Relaxed structures from a DFT study of an O vacancy holding one H in amorphous Ga-Zn oxide (Ga:Zn = 2:1)

They can include metastable forms and reference structures, such as a clean host or a free molecule. Learned potentials proposed many of the starting structures, and made any amorphous part.

A periodic cell (Ga48HO95Zn24, charge +1), relaxed in r2SCAN:
168
Lattice="12.7882 0 0 0 12.7882 0 0 0 12.7882" pbc="T T T"
O 8.879 6.312 0.104
O 8.509 10.52 0.106
O 12.505 1.564 0.193
Ga 5.656 3.455 0.205
Ga 2.344 7.686 0.16
O 5.965 5.328 0.336
Zn 5.14 9.099 0.539
O 7.053 2.336 0.617
O 1.011 6.436 0.58
Zn 7.116 6.968 0.584
O 11.165 11.909 0.616
O 3.684 0.717 0.802
Ga 0.045 12.707 0.951
O 4.048 7.526 1.124
Ga 11.907 3.143 1.161
O 1.547 9.039 1.241
O 10.92 9.02 1.23
Zn 2.019 4.734 1.27
Ga 4.314 11.84 1.341
O 7.994 0.048 1.394
O 5.783 10.721 1.52
Zn 9.967 0.293 1.595
Zn 12.583 8.085 1.55
Ga 7.565 11.035 1.6
Ga 9.579 5.815 1.702
O 4.909 3.334 1.925
O 10.855 4.554 1.928
O 10.482 2.091 1.955
O 0.762 3.501 1.973
Ga 7.006 1.384 2.228
Ga 3.96 1.803 2.296
O 7.405 7.854 2.3
O 8.243 4.711 2.422
Zn 9.29 8.787 2.402
Zn 6.355 4.558 2.557
O 5.392 0.611 2.709
Ga 9.475 3.349 2.842
Ga 4.012 6.846 2.849
Zn 2.489 9.532 2.826
O 3.249 11.435 2.788
O 0.421 12.624 2.766
O 2.6 5.681 2.883
O 9.923 7.061 3.013
O 8.384 10.35 3.094
O 5.486 5.985 3.442
O 0.125 7.359 3.423
O 7.911 2.328 3.508
O 10.239 12.424 3.458
O 2.741 1.982 3.639
O 3.777 8.461 3.718
Zn 0.902 2.979 3.793
Ga 1.861 12.041 3.834
Ga 6.872 7.172 3.893
Ga 11.872 0.047 4.079
Ga 1.314 6.11 4.116
Ga 11.254 7.392 4.202
O 1.324 10.287 4.154
Ga 8.91 11.546 4.39
Zn 5.53 12.461 4.389
O 12.306 1.784 4.499
O 7.472 12.718 4.581
O 9.848 3.607 4.718
O 10.967 9.168 4.654
O 0.396 4.684 4.855
O 7.68 5.989 5.093
Ga 12.625 9.949 5.1
Ga 8.168 1.522 5.182
Ga 4.609 9.077 5.22
O 5.203 10.825 5.269
Ga 9.25 5.221 5.421
O 6.063 7.971 5.374
O 1.974 0.147 5.47
Ga 3.114 1.649 5.452
O 10.857 6.165 5.518
O 12.275 11.748 5.544
O 4.872 1.124 5.643
Ga 11.014 2.382 5.608
O 2.409 6.491 5.561
O 9.785 1.069 5.965
Zn 3.309 4.925 6.148
O 9.3 11.128 6.111
O 2.613 3.163 6.333
Ga 12.153 5.056 6.345
O 0.16 8.715 6.425
Zn 10.133 9.424 6.436
Zn 6.349 6.322 6.539
O 7.408 2.429 6.656
Zn 1.957 7.797 6.845
O 3.545 9.061 6.769
O 11.718 3.365 6.948
Ga 5.581 11.176 7.03
Ga 0.776 12.668 6.988
Ga 5.911 1.397 7.147
O 4.938 5.143 7.146
Ga 10.326 12.312 7.242
O 9.088 4.999 7.278
O 9.275 7.989 7.4
O 11.919 0.681 7.468
H 1.341 5.308 7.576
O 6.644 12.534 7.587
O 6.215 9.64 7.773
O 3.95 11.663 7.798
O 11.043 10.582 7.933
O 1.11 11.055 7.855
Ga 8.43 3.409 7.966
O 11.757 5.909 8.017
O 1.964 0.971 8.102
Ga 12.677 9.548 8.084
Ga 2.769 10.234 8.076
Zn 2.061 2.899 8.213
Ga 9.986 6.44 8.215
Ga 7.726 8.67 8.18
Zn 4.915 8.287 8.288
O 6.696 7.131 8.371
O 4.802 1.757 8.559
Ga 11.742 2.226 8.574
O 1.533 8.677 8.629
O 3.52 7.014 8.713
Ga 3.559 0.384 8.803
O 9.842 2.549 8.82
O 9.361 12.507 8.841
Ga 0.497 5.231 8.929
Ga 4.348 5.374 8.883
O 7.202 3.801 9.219
O 0.305 3.405 9.286
O 11.527 8.556 9.269
Zn 7.439 11.902 9.303
O 3.087 4.107 9.387
O 8.39 9.911 9.413
Ga 10.273 9.93 9.637
Zn 7.228 5.689 9.689
O 3.763 9.638 9.67
Ga 9.212 1.202 9.923
O 9.145 6.278 9.867
Zn 6.07 2.409 9.963
Ga 2.639 8.05 10.041
O 11.966 1.288 10.216
O 7.357 0.977 10.319
O 5.398 5.537 10.398
O 0.871 6.204 10.402
O 3.69 12.501 10.506
Zn 12.598 8.063 10.712
Ga 4.553 10.893 10.843
O 6.39 10.93 10.785
O 11.055 10.825 11.046
Ga 3.24 3.491 11.116
O 1.992 2.189 11.275
Ga 0.159 2.409 11.28
O 1.443 8.752 11.422
O 9.458 8.809 11.37
Ga 7.668 9.623 11.41
Zn 11.235 12.715 11.408
O 4.921 2.788 11.471
Ga 9.752 7.011 11.459
O 3.525 7.374 11.526
O 9.644 1.003 11.684
O 11.513 6.938 11.912
Zn 2.636 0.512 11.958
Ga 0.036 5.666 11.989
Ga 4.606 5.994 12.025
O 6.504 8.363 12.143
O 12.312 3.949 12.163
Zn 7.832 0.978 12.268
O 3.23 4.729 12.491
Zn 1.797 10.33 12.484
O 1.232 12.077 12.529
O 3.853 10.583 12.595
Ga 10.401 10.194 12.698

A periodic cell (Ga48HO95Zn24, charge +1), relaxed in HSE06:
168
Lattice="12.7882 0 0 0 12.7882 0 0 0 12.7882" pbc="T T T"
O 8.877 6.312 0.103
O 8.507 10.521 0.111
O 12.502 1.559 0.192
Ga 5.652 3.459 0.206
Ga 2.341 7.681 0.163
O 5.947 5.33 0.322
Zn 5.139 9.104 0.531
O 7.046 2.341 0.617
O 1.012 6.427 0.566
Zn 7.111 6.965 0.577
O 11.168 11.915 0.621
O 3.697 0.713 0.806
Ga 0.046 12.707 0.956
O 4.024 7.565 1.148
Ga 11.897 3.139 1.155
O 1.543 9.037 1.24
O 10.918 9.034 1.226
Zn 2.008 4.744 1.276
Ga 4.311 11.835 1.342
O 7.994 0.053 1.392
O 5.786 10.733 1.515
Zn 9.969 0.289 1.615
Zn 12.583 8.11 1.569
Ga 7.564 11.043 1.6
Ga 9.563 5.81 1.702
O 4.916 3.324 1.925
O 10.832 4.544 1.91
O 10.479 2.091 1.955
O 0.747 3.503 1.966
Ga 7.005 1.386 2.221
Ga 3.969 1.794 2.299
O 7.412 7.841 2.303
O 8.234 4.704 2.423
Zn 9.284 8.785 2.39
Zn 6.344 4.548 2.579
O 5.4 0.614 2.715
Ga 9.472 3.348 2.835
Zn 2.494 9.53 2.826
O 3.241 11.436 2.783
O 0.421 12.627 2.768
O 2.594 5.693 2.89
Ga 4.003 6.858 2.854
O 9.933 7.062 2.997
O 8.388 10.358 3.087
O 5.479 5.995 3.431
O 0.115 7.351 3.429
O 7.912 2.318 3.504
O 10.249 12.419 3.47
O 2.75 1.991 3.634
O 3.762 8.456 3.744
Zn 0.893 2.978 3.783
Ga 1.853 12.03 3.833
Ga 6.87 7.167 3.891
Ga 11.879 0.045 4.086
Ga 1.309 6.112 4.124
O 1.308 10.284 4.134
Ga 11.245 7.383 4.202
Ga 8.916 11.544 4.391
Zn 5.546 12.464 4.399
O 12.3 1.782 4.498
O 7.484 12.715 4.588
O 9.84 3.603 4.71
O 10.983 9.15 4.676
O 0.392 4.688 4.857
O 7.681 5.986 5.086
Ga 12.631 9.946 5.107
Ga 8.174 1.52 5.177
Ga 4.617 9.077 5.225
O 5.204 10.823 5.276
Ga 3.115 1.646 5.442
Ga 9.244 5.211 5.417
O 6.066 7.97 5.365
O 1.975 0.147 5.459
O 10.85 6.151 5.508
O 12.295 11.745 5.54
O 4.868 1.12 5.644
Ga 11.009 2.384 5.599
O 2.387 6.485 5.575
O 9.787 1.074 5.963
Zn 3.311 4.922 6.137
O 9.319 11.131 6.105
O 2.622 3.158 6.321
Ga 12.145 5.049 6.341
O 0.182 8.74 6.445
Zn 6.353 6.326 6.537
Zn 10.143 9.425 6.451
O 7.408 2.416 6.652
O 3.562 9.064 6.779
O 11.706 3.363 6.94
Zn 1.966 7.81 6.853
Ga 5.581 11.166 7.034
Ga 0.784 12.669 6.987
Ga 5.912 1.386 7.14
O 4.928 5.16 7.144
Ga 10.327 12.313 7.246
O 9.075 4.99 7.271
O 9.28 7.987 7.413
O 11.923 0.676 7.465
H 1.314 5.296 7.57
O 6.637 12.526 7.584
O 6.231 9.637 7.767
O 3.956 11.656 7.806
O 11.048 10.59 7.937
O 1.124 11.067 7.866
Ga 8.426 3.398 7.958
O 11.737 5.903 8.011
O 1.976 0.971 8.091
Ga 12.694 9.572 8.097
Ga 2.777 10.232 8.084
Zn 2.055 2.902 8.198
Ga 9.968 6.423 8.211
Ga 7.734 8.669 8.189
Zn 4.927 8.291 8.297
O 6.703 7.135 8.37
O 4.812 1.742 8.555
Ga 11.736 2.218 8.569
O 1.555 8.7 8.644
O 3.524 7.023 8.73
Ga 3.563 0.381 8.798
O 9.838 2.544 8.809
O 9.36 12.515 8.837
Ga 0.464 5.219 8.929
Ga 4.333 5.376 8.876
O 7.207 3.792 9.211
O 0.297 3.396 9.269
O 11.559 8.596 9.285
Zn 7.445 11.908 9.3
O 3.091 4.099 9.383
O 8.402 9.903 9.42
Ga 10.282 9.939 9.641
Zn 7.228 5.679 9.68
O 3.784 9.646 9.678
Ga 9.21 1.208 9.918
O 9.146 6.278 9.869
Zn 6.067 2.406 9.962
Ga 2.668 8.073 10.054
O 11.965 1.291 10.213
O 7.363 0.982 10.319
O 5.392 5.531 10.379
O 0.843 6.178 10.401
O 3.692 12.504 10.501
Zn 12.618 8.034 10.706
Ga 4.566 10.907 10.844
O 6.399 10.929 10.781
Ga 3.233 3.483 11.111
O 11.03 10.841 11.054
O 1.985 2.189 11.279
Ga 0.154 2.401 11.283
O 1.46 8.743 11.427
O 9.455 8.809 11.378
Ga 7.674 9.627 11.415
Zn 11.227 12.729 11.419
O 4.92 2.801 11.471
Ga 9.748 7.014 11.462
O 3.532 7.366 11.539
O 9.646 1.03 11.672
O 11.507 6.931 11.904
Zn 2.637 0.51 11.962
Ga 0.019 5.657 11.993
Ga 4.596 5.968 11.996
O 6.511 8.374 12.147
O 12.305 3.94 12.16
Zn 7.844 1 12.267
O 3.226 4.718 12.484
Zn 1.804 10.327 12.489
O 1.237 12.075 12.546
O 3.861 10.594 12.59
Ga 10.395 10.204 12.7

A periodic cell (Ga48HO95Zn24, charge -1), relaxed in r2SCAN:
168
Lattice="12.7882 0 0 0 12.7882 0 0 0 12.7882" pbc="T T T"
Ga 2.273 7.626 0.026
O 8.465 10.569 0.127
Ga 5.572 3.446 0.177
O 8.912 6.319 0.185
O 12.438 1.446 0.32
O 5.977 5.309 0.336
O 0.973 6.309 0.405
Zn 5.093 9.077 0.5
O 6.988 2.33 0.602
Zn 7.129 6.97 0.598
O 11.129 11.866 0.693
O 3.69 0.7 0.786
O 4.048 7.453 1.03
Ga 0.036 12.596 1.026
Zn 1.951 4.717 1.199
O 1.502 8.931 1.208
Ga 11.839 3.088 1.341
O 10.861 9.037 1.298
Ga 4.277 11.804 1.317
O 7.964 0.056 1.432
Zn 12.499 7.96 1.423
O 5.753 10.698 1.52
Zn 9.941 0.275 1.647
Ga 7.527 11.035 1.635
Ga 9.564 5.828 1.808
O 4.868 3.32 1.913
O 0.772 3.431 1.971
O 10.389 2.079 2.056
O 10.812 4.547 2.132
Ga 6.971 1.41 2.228
Ga 3.936 1.779 2.287
O 7.422 7.838 2.322
O 8.18 4.724 2.43
Zn 6.292 4.588 2.486
Zn 9.295 8.792 2.498
O 5.377 0.609 2.722
O 3.186 11.402 2.741
O 2.583 5.689 2.79
Ga 3.995 6.852 2.795
Zn 2.398 9.478 2.794
O 0.399 12.568 2.832
Ga 9.395 3.377 2.92
O 9.903 7.055 3.138
O 8.336 10.358 3.14
O 5.464 5.993 3.441
O 0.116 7.324 3.365
O 7.848 2.338 3.536
O 10.236 12.384 3.491
O 2.744 1.948 3.646
O 3.838 8.514 3.596
Zn 0.946 3.004 3.822
Ga 6.88 7.145 3.91
Ga 1.868 12.015 3.865
Ga 11.848 0.065 4.131
Ga 1.31 6.059 4.064
O 1.347 10.258 4.202
Ga 11.309 7.36 4.266
Ga 8.893 11.547 4.435
Zn 5.555 12.493 4.405
O 12.294 1.806 4.489
O 7.488 12.745 4.644
O 10.971 9.157 4.668
O 9.745 3.61 4.798
O 0.384 4.647 4.765
O 7.761 6.043 5.126
Ga 12.616 9.963 5.119
Ga 8.205 1.559 5.209
Ga 4.612 9.082 5.158
O 5.242 10.831 5.237
O 2.499 6.549 5.424
O 6.052 7.963 5.366
O 1.988 0.154 5.477
Ga 3.126 1.666 5.47
Ga 9.35 5.289 5.51
Ga 11.032 2.467 5.603
O 10.997 6.151 5.627
O 12.275 11.761 5.577
O 4.885 1.138 5.659
O 9.839 1.088 5.955
Zn 3.389 5.007 6.096
O 9.317 11.128 6.144
O 2.664 3.236 6.271
O 0.134 8.731 6.442
Ga 12.423 5.104 6.531
Zn 10.179 9.427 6.472
Zn 6.415 6.343 6.576
O 7.436 2.429 6.698
O 3.561 9.109 6.692
Zn 1.979 7.78 6.795
O 11.7 3.422 6.955
Ga 5.594 11.18 7.005
Ga 0.8 12.717 7.014
O 5.02 5.106 7.122
Ga 5.94 1.392 7.156
H 1.032 5.492 7.201
O 8.999 5.058 7.34
Ga 10.359 12.341 7.251
O 11.945 0.707 7.515
O 9.3 8.017 7.457
O 6.669 12.526 7.579
O 6.261 9.666 7.755
O 3.971 11.698 7.772
O 11.072 10.623 7.946
O 1.135 11.125 7.879
O 2.013 1.064 8.037
Ga 8.432 3.433 8.006
Zn 2.01 3.046 8.12
Ga 12.729 9.586 8.109
Ga 2.802 10.251 8.05
O 11.618 5.864 8.231
Ga 7.752 8.702 8.219
Ga 9.919 6.447 8.312
Zn 4.939 8.35 8.296
O 6.734 7.159 8.406
O 1.63 8.783 8.517
O 4.846 1.745 8.57
Ga 11.779 2.278 8.584
O 3.608 7.008 8.559
Ga 3.558 0.417 8.783
O 9.858 2.575 8.842
O 9.381 12.537 8.849
Ga 4.393 5.37 8.856
O 0.375 3.437 9.143
O 7.222 3.817 9.281
O 3.163 4.079 9.349
O 11.594 8.668 9.348
Zn 7.452 11.918 9.306
O 8.417 9.949 9.449
Ga 12.759 5.234 9.573
O 3.823 9.623 9.615
Ga 10.312 10.007 9.654
Zn 7.222 5.719 9.764
Ga 9.238 1.225 9.946
Ga 2.552 7.864 9.908
Zn 6.072 2.422 9.979
O 9.099 6.348 9.985
O 1.168 6.599 9.952
O 7.372 0.984 10.32
O 11.946 1.359 10.278
O 5.396 5.542 10.414
O 3.63 12.501 10.485
Zn 12.656 7.945 10.713
Ga 4.524 10.881 10.799
O 6.373 10.95 10.785
Ga 3.193 3.506 11.084
O 10.999 10.901 11.101
O 1.905 2.253 11.406
O 3.535 7.374 11.441
O 1.468 8.785 11.389
O 9.445 8.854 11.434
Ga 7.654 9.657 11.431
Ga 0.059 2.381 11.498
O 4.864 2.739 11.45
Zn 11.222 12.765 11.501
Ga 9.776 7.071 11.559
O 9.621 1.037 11.723
Ga 12.566 5.51 11.915
Zn 2.602 0.529 11.955
Ga 4.599 6.029 12.05
O 11.525 7.073 12.127
O 6.517 8.364 12.155
Zn 7.806 0.977 12.279
O 12.014 3.806 12.398
O 3.288 4.697 12.496
Zn 1.791 10.296 12.468
O 3.85 10.577 12.57
O 1.254 12.048 12.598
Ga 10.355 10.189 12.736

A periodic cell (Ga48HO95Zn24, charge -1), relaxed in HSE06:
168
Lattice="12.7882 0 0 0 12.7882 0 0 0 12.7882" pbc="T T T"
Ga 2.268 7.621 0.028
O 8.463 10.57 0.134
Ga 5.574 3.449 0.179
O 8.907 6.318 0.186
O 12.435 1.44 0.319
O 5.958 5.312 0.328
O 0.963 6.311 0.391
Zn 5.09 9.082 0.494
O 6.987 2.335 0.603
Zn 7.124 6.968 0.595
O 11.133 11.867 0.695
O 3.697 0.694 0.793
O 4.026 7.478 1.042
Ga 0.036 12.595 1.027
Zn 1.933 4.734 1.206
O 1.503 8.932 1.209
Ga 11.826 3.091 1.336
O 10.865 9.042 1.286
Ga 4.272 11.8 1.319
O 7.965 0.06 1.43
Zn 12.507 7.978 1.442
O 5.754 10.71 1.518
Ga 7.526 11.044 1.635
Zn 9.944 0.272 1.659
Ga 9.546 5.824 1.81
O 4.875 3.308 1.911
O 0.755 3.435 1.965
O 10.384 2.082 2.051
O 10.79 4.542 2.121
Ga 6.972 1.411 2.222
Ga 3.945 1.772 2.29
O 7.428 7.825 2.328
O 8.169 4.718 2.431
Zn 6.279 4.583 2.501
Zn 9.293 8.79 2.483
O 5.385 0.614 2.727
O 3.181 11.408 2.741
O 2.575 5.703 2.796
Ga 3.987 6.862 2.794
Zn 2.404 9.481 2.796
O 0.4 12.572 2.831
Ga 9.389 3.375 2.915
O 9.912 7.057 3.122
O 8.345 10.367 3.131
O 5.457 6.004 3.432
O 0.109 7.315 3.376
O 7.85 2.328 3.533
O 10.245 12.385 3.499
O 2.753 1.958 3.641
O 3.827 8.508 3.619
Zn 0.934 3.004 3.813
Ga 6.878 7.139 3.911
Ga 1.859 12.009 3.865
Ga 11.856 0.062 4.134
Ga 1.308 6.062 4.077
O 1.331 10.259 4.185
Ga 11.301 7.351 4.266
Ga 8.9 11.547 4.432
Zn 5.568 12.493 4.412
O 12.285 1.803 4.487
O 7.498 12.742 4.646
O 10.987 9.141 4.689
O 9.738 3.608 4.79
O 0.387 4.648 4.769
O 7.763 6.042 5.125
Ga 12.622 9.96 5.127
Ga 8.207 1.556 5.206
Ga 4.617 9.081 5.167
O 5.246 10.827 5.243
O 2.484 6.542 5.441
O 6.053 7.961 5.359
O 1.987 0.158 5.468
Ga 3.128 1.664 5.459
Ga 9.343 5.279 5.512
Ga 11.024 2.466 5.593
O 10.988 6.138 5.619
O 12.292 11.758 5.57
O 4.882 1.133 5.661
O 9.838 1.09 5.952
Zn 3.391 4.999 6.09
O 9.335 11.132 6.135
O 2.675 3.228 6.265
Ga 12.41 5.094 6.53
O 0.155 8.752 6.46
Zn 10.184 9.428 6.484
Zn 6.413 6.351 6.577
O 7.435 2.417 6.697
O 3.572 9.114 6.702
Zn 1.989 7.79 6.808
O 11.678 3.42 6.946
Ga 5.595 11.168 7.01
Ga 0.808 12.718 7.015
O 5.013 5.118 7.125
Ga 5.94 1.38 7.151
H 1.02 5.48 7.205
O 8.993 5.05 7.339
Ga 10.361 12.345 7.25
O 11.95 0.705 7.509
O 9.304 8.014 7.469
O 6.663 12.518 7.577
O 6.277 9.662 7.752
O 3.979 11.693 7.779
O 11.078 10.633 7.943
O 1.148 11.135 7.886
O 2.025 1.057 8.032
Ga 8.43 3.424 8.002
Zn 2.018 3.04 8.114
Ga 12.745 9.606 8.119
Ga 2.812 10.251 8.061
O 11.608 5.859 8.233
Ga 7.761 8.699 8.229
Ga 9.912 6.436 8.314
Zn 4.948 8.36 8.328
O 6.737 7.164 8.409
O 1.643 8.803 8.533
O 4.855 1.73 8.567
Ga 11.777 2.276 8.578
O 3.612 7.015 8.572
Ga 3.563 0.411 8.781
O 9.853 2.566 8.831
O 9.385 12.539 8.846
Ga 4.383 5.373 8.854
O 0.372 3.438 9.107
O 7.228 3.807 9.278
Zn 7.457 11.919 9.303
O 3.169 4.072 9.352
O 11.614 8.709 9.358
O 8.43 9.941 9.454
Ga 12.768 5.227 9.56
O 3.839 9.632 9.623
Ga 10.319 10.029 9.646
Zn 7.222 5.708 9.755
Ga 9.237 1.226 9.939
O 1.164 6.604 9.925
Ga 2.548 7.857 9.914
Zn 6.069 2.417 9.978
O 9.096 6.35 9.985
O 7.378 0.986 10.32
O 11.95 1.369 10.274
O 5.392 5.54 10.403
O 3.636 12.504 10.484
Zn 12.66 7.933 10.704
Ga 4.535 10.891 10.8
O 6.381 10.945 10.782
Ga 3.189 3.499 11.085
O 10.976 10.913 11.104
O 1.899 2.252 11.405
O 3.531 7.364 11.448
O 1.474 8.776 11.395
O 9.434 8.852 11.45
Ga 7.658 9.66 11.44
Ga 0.054 2.377 11.505
O 4.865 2.752 11.453
Zn 11.221 12.776 11.506
Ga 9.766 7.072 11.56
O 9.626 1.054 11.709
Ga 12.553 5.499 11.904
Zn 2.6 0.526 11.959
Ga 4.586 6.008 12.029
O 11.515 7.059 12.098
O 6.519 8.373 12.162
Zn 7.82 0.997 12.277
O 12.008 3.798 12.398
O 3.277 4.692 12.491
Zn 1.799 10.291 12.469
O 3.857 10.587 12.567
O 1.254 12.043 12.606
Ga 10.349 10.193 12.732

A periodic cell (Ga48HO95Zn24, charge +1), relaxed in r2SCAN:
168
Lattice="12.7882 0 0 0 12.7882 0 0 0 12.7882" pbc="T T T"
O 8.914 6.351 0.122
O 8.515 10.546 0.105
O 12.509 1.584 0.15
Ga 5.638 3.454 0.196
Ga 2.356 7.707 0.18
O 5.956 5.337 0.328
Zn 5.158 9.106 0.511
O 7.035 2.34 0.617
O 1.053 6.418 0.556
Zn 7.135 6.971 0.565
O 11.172 11.929 0.626
O 3.688 0.703 0.791
Ga 0.049 12.738 0.941
Ga 11.927 3.165 1.131
Zn 2.042 4.72 1.233
O 4.036 7.594 1.19
O 10.922 9.034 1.226
O 1.543 9.045 1.263
Ga 4.311 11.824 1.329
O 8 0.057 1.394
O 5.79 10.719 1.523
Zn 9.971 0.313 1.595
Zn 12.581 8.115 1.562
Ga 7.571 11.042 1.601
Ga 9.605 5.835 1.714
O 10.504 2.106 1.949
O 4.883 3.35 1.916
O 10.874 4.565 1.917
O 0.785 3.505 1.959
Ga 7.011 1.385 2.229
Ga 3.966 1.794 2.277
O 7.419 7.848 2.288
O 8.252 4.723 2.393
Zn 9.307 8.789 2.41
Zn 6.368 4.559 2.532
O 5.396 0.613 2.703
Ga 9.486 3.364 2.826
O 3.261 11.393 2.784
O 0.425 12.656 2.755
O 2.635 5.636 2.915
Ga 4.026 6.84 2.869
Zn 2.499 9.488 2.86
O 9.953 7.069 3.038
O 8.386 10.349 3.094
O 0.138 7.335 3.426
O 10.245 12.42 3.449
O 7.91 2.349 3.494
O 5.498 5.969 3.468
O 2.741 1.92 3.619
Zn 0.911 2.924 3.767
Ga 1.86 12.033 3.797
Ga 6.906 7.166 3.883
O 3.644 8.344 3.88
Ga 1.227 5.97 4.01
Ga 11.872 0.046 4.078
O 1.28 10.293 4.104
Ga 11.274 7.376 4.25
Ga 8.91 11.557 4.384
Zn 5.543 12.454 4.375
O 12.317 1.77 4.513
O 7.477 12.738 4.558
O 9.84 3.618 4.701
O 10.98 9.152 4.69
O 0.347 4.6 4.808
O 7.767 6.038 5.078
Ga 12.624 9.963 5.11
Ga 8.178 1.543 5.166
Ga 4.632 9.073 5.245
O 5.195 10.826 5.267
Ga 3.112 1.585 5.438
Ga 9.323 5.236 5.447
O 6.099 7.988 5.352
O 1.973 0.104 5.453
O 4.88 1.108 5.636
Ga 11.021 2.418 5.586
O 10.941 6.151 5.577
O 12.267 11.754 5.55
O 2.267 6.246 5.739
O 9.795 1.087 5.941
Zn 3.645 4.72 6.06
O 9.289 11.148 6.105
O 2.648 3.155 6.254
H 1.662 5.734 6.355
O 0.217 8.746 6.437
Zn 10.109 9.443 6.45
Ga 12.274 5.083 6.489
O 7.402 2.436 6.642
Zn 6.518 6.396 6.573
O 3.547 9.062 6.785
Zn 1.978 7.863 6.882
O 11.645 3.395 6.957
Ga 5.577 11.191 7.029
Ga 0.765 12.686 6.982
Ga 5.925 1.389 7.138
O 5.077 5.197 7.133
Ga 10.327 12.348 7.225
O 8.991 5.042 7.284
O 9.24 8.017 7.417
O 11.921 0.709 7.466
O 6.66 12.532 7.577
O 6.208 9.659 7.771
O 3.95 11.672 7.804
O 11.046 10.62 7.905
O 1.121 11.092 7.878
O 1.986 1.022 8.03
Ga 8.405 3.423 7.964
Zn 1.991 2.963 8.147
Ga 12.688 9.597 8.089
Ga 2.776 10.248 8.122
O 11.615 5.911 8.189
Ga 7.72 8.715 8.216
Ga 9.898 6.452 8.264
O 6.687 7.175 8.414
Zn 4.918 8.313 8.354
O 4.819 1.755 8.547
Ga 11.727 2.282 8.558
O 3.506 7.008 8.691
O 1.543 8.726 8.667
Ga 3.548 0.412 8.787
O 9.815 2.566 8.815
Ga 0.562 5.327 8.76
Ga 4.371 5.388 8.845
O 9.371 12.519 8.838
O 7.179 3.813 9.22
O 0.32 3.454 9.266
O 3.141 4.089 9.312
O 11.548 8.652 9.284
Zn 7.439 11.921 9.31
O 8.398 9.951 9.441
Ga 10.289 10.016 9.628
Zn 7.215 5.697 9.733
O 3.783 9.612 9.683
Ga 9.223 1.215 9.923
O 9.06 6.338 9.92
Zn 6.078 2.402 9.955
Ga 2.604 7.985 10.059
O 11.947 1.337 10.196
O 7.363 0.975 10.318
O 0.971 6.254 10.321
O 5.384 5.542 10.38
O 3.666 12.496 10.482
Zn 12.607 8.092 10.694
Ga 4.552 10.898 10.834
O 6.388 10.943 10.793
O 11.049 10.896 11.05
Ga 3.254 3.488 11.053
O 2.007 2.189 11.23
Ga 0.178 2.459 11.221
O 1.454 8.749 11.449
O 9.494 8.845 11.387
Ga 7.688 9.645 11.412
Zn 11.248 12.781 11.431
O 4.924 2.786 11.456
Ga 9.779 7.045 11.472
O 3.565 7.406 11.557
O 9.639 1.044 11.691
Zn 2.635 0.52 11.946
Ga 0.114 5.691 11.901
O 11.553 6.93 11.866
Ga 4.605 5.982 11.999
O 12.373 3.985 12.144
O 6.527 8.371 12.132
Zn 7.829 0.988 12.268
O 3.236 4.719 12.445
Zn 1.797 10.336 12.497
O 1.241 12.085 12.537
O 3.857 10.585 12.589
Ga 10.408 10.22 12.691
